Relaxed surfaces of HfNbTa (P4/nmm)

Miller indices refer to the conventional cell with roughly a = 3.4 Å, c = 10.3 Å. A slab's termination, or an adsorbate's site, needn't be the most stable one. Unless it was free, the lattice is the bulk crystal's, which may come from another functional.

A (110) slab (8 Hf, 8 Nb and 8 Ta atoms), relaxed in RPBE:
24
Lattice="4.7888 0 0 0 10.4762 0 0 0 22.1832" pbc="T T F"
Hf 0 1.126 7.547
Hf 2.394 9.35 7.547
Nb 2.394 2.95 7.587
Nb 0 7.526 7.587
Ta 0 4.407 7.688
Ta 2.394 6.069 7.688
Hf 2.394 1.001 9.741
Hf 0 9.475 9.741
Nb 0 2.73 9.91
Ta 2.394 4.361 9.949
Ta 0 6.115 9.949
Nb 2.394 7.746 9.91
Ta 0 4.361 12.235
Ta 2.394 6.115 12.235
Nb 2.394 2.73 12.274
Nb 0 7.746 12.274
Hf 0 1.001 12.443
Hf 2.394 9.475 12.443
Ta 2.394 4.407 14.495
Ta 0 6.069 14.495
Hf 2.394 1.126 14.636
Nb 0 2.95 14.596
Nb 2.394 7.526 14.596
Hf 0 9.35 14.636

A (110) slab with O added as an adsorbate (16 Hf, 16 Nb, 1 O and 16 Ta atoms), relaxed in RPBE with the first 24 atoms held:
49
Lattice="9.5776 0 0 0 10.4762 0 0 0 22.1832" pbc="T T F"
Hf 0 1.126 6.297
Hf 4.789 1.126 6.297
Nb 2.394 2.95 6.337
Nb 7.183 2.95 6.337
Nb 0 7.526 6.337
Nb 4.789 7.526 6.337
Hf 2.394 9.35 6.297
Hf 7.183 9.35 6.297
Ta 0 4.407 6.438
Ta 4.789 4.407 6.438
Ta 2.394 6.069 6.438
Ta 7.183 6.069 6.438
Hf 2.394 1.001 8.491
Hf 7.183 1.001 8.491
Hf 0 9.475 8.491
Hf 4.789 9.475 8.491
Nb 0 2.73 8.66
Nb 4.789 2.73 8.66
Ta 2.394 4.361 8.699
Ta 7.183 4.361 8.699
Ta 0 6.115 8.699
Ta 4.789 6.115 8.699
Nb 2.394 7.746 8.66
Nb 7.183 7.746 8.66
Nb 2.381 2.728 11.044
Nb 7.196 2.728 11.044
Ta 4.789 4.337 10.995
Ta 0 4.397 10.963
Ta 2.401 6.121 10.986
Ta 7.176 6.121 10.986
Nb 0 7.725 10.998
Nb 4.789 7.741 11.003
Hf 0 1.007 11.178
Hf 4.789 1.018 11.202
Hf 2.397 9.471 11.181
Hf 7.18 9.471 11.181
Ta 4.789 6.064 13.231
Ta 2.419 4.428 13.258
Ta 7.159 4.428 13.258
Ta 0 6.09 13.25
Hf 2.31 1.096 13.39
Hf 7.268 1.096 13.39
Nb 4.789 2.909 13.376
Nb 0 3.092 13.433
Nb 2.413 7.527 13.375
Nb 7.164 7.527 13.375
Hf 0 9.281 13.443
Hf 4.789 9.391 13.367
O 0 0.946 13.756

A (110) slab with O added as an adsorbate (16 Hf, 16 Nb, 1 O and 16 Ta atoms), relaxed in RPBE with the first 24 atoms held:
49
Lattice="9.5776 0 0 0 10.4762 0 0 0 22.1832" pbc="T T F"
Hf 0 1.126 6.297
Hf 4.789 1.126 6.297
Nb 2.394 2.95 6.337
Nb 7.183 2.95 6.337
Nb 0 7.526 6.337
Nb 4.789 7.526 6.337
Hf 2.394 9.35 6.297
Hf 7.183 9.35 6.297
Ta 0 4.407 6.438
Ta 4.789 4.407 6.438
Ta 2.394 6.069 6.438
Ta 7.183 6.069 6.438
Hf 2.394 1.001 8.491
Hf 7.183 1.001 8.491
Hf 0 9.475 8.491
Hf 4.789 9.475 8.491
Nb 0 2.73 8.66
Nb 4.789 2.73 8.66
Ta 2.394 4.361 8.699
Ta 7.183 4.361 8.699
Ta 0 6.115 8.699
Ta 4.789 6.115 8.699
Nb 2.394 7.746 8.66
Nb 7.183 7.746 8.66
Hf 9.539 0.979 11.001
Nb 2.402 2.687 11.028
Nb 7.187 2.771 11.018
Ta 0.013 4.325 11.009
Ta 4.787 4.377 10.985
Ta 2.374 6.105 10.974
Ta 7.213 6.122 10.979
Nb 4.796 7.72 11.017
Nb 0.019 7.779 11.079
Hf 4.824 1.018 11.2
Hf 2.414 9.504 11.247
Hf 7.19 9.452 11.215
Ta 2.324 4.362 13.205
Ta 0 6.027 13.247
Ta 4.792 6.062 13.247
Ta 7.267 4.429 13.269
Nb 2.337 7.503 13.343
Hf 7.046 1.173 13.355
Nb 0.044 2.646 13.406
Nb 4.851 3.086 13.426
Nb 7.264 7.502 13.364
Hf 4.828 9.285 13.369
Hf 0.089 9.643 13.496
Hf 2.614 1.138 13.571
O 0.779 0.882 14.461
